Relaxed crystal structures

Ti8N5 (C2/m), relaxed in r2SCAN:
{"group": "C2/m", "cell": {"a": 9.979, "b": 3.017, "c": 10.287, "beta": 103.45}, "sites": [["Ti", "4i", 0.3663, 0, 0.0687], ["Ti", "4i", 0.1324, 0, 0.1916], ["Ti", "4i", 0.8924, 0, 0.3054], ["Ti", "4i", 0.6217, 0, 0.4507], ["N", "4i", 0.7496, 0, 0.1253], ["N", "4i", 0.5116, 0, 0.2532], ["N", "2c", 0, 0, 0.5]]}

Ti4PN2 (Cmcm), relaxed in r2SCAN:
{"group": "Cmcm", "cell": {"a": 3.171, "b": 9.975, "c": 10.452}, "sites": [["Ti", "4a", 0, 0, 0], ["Ti", "4c", 0, 0.424, 0.25], ["Ti", "8f", 0, 0.2679, 0.609], ["P", "4c", 0, 0.1073, 0.25], ["N", "8f", 0, 0.3638, 0.0626]]}
